Relaxed structures: Pm-3m YPd3(111) on P63/mmc WS2(0001)

1 cell of YPd3(111) on 3 of WS2(0001), with [1-10] along [1-100]; the film is strained by −5.0% and −5.0% in the plane and +4.0% along its normal. The learned potential PET-MAD placed the film on the substrate, for up to three pairs of terminations. DFT then relaxed up to 6 Å on each side of the interface, with the rest of the substrate held and the rest of the film rigid, and the same atoms of each slab alone.

The strained slab of Pm-3m YPd3(111) alone (15 Pd and 5 Y atoms), relaxed in r2SCAN+rVV10:
20
Lattice="0 5.4861 0 -4.7511 -2.7431 0 0 0 24" pbc="T T F"
Y -3.167 1.825 6.899
Pd -3.166 -0.916 7.2
Pd -0.786 0.462 7.198
Pd -0.789 3.198 7.2
Pd -3.952 0.465 9.544
Pd -1.595 1.829 9.543
Pd -3.95 3.188 9.543
Y -1.58 -0.913 9.591
Y -4.747 -0.912 12.001
Pd -2.372 0.459 12.001
Pd -4.747 1.831 12.001
Pd -2.372 3.202 12.001
Y -3.163 1.831 14.38
Pd -3.15 -0.91 14.457
Pd -0.795 0.449 14.458
Pd -0.794 3.215 14.456
Pd -3.953 -2.282 16.771
Pd -3.952 0.463 16.773
Pd -1.58 1.834 16.773
Y -1.576 -0.907 17.146
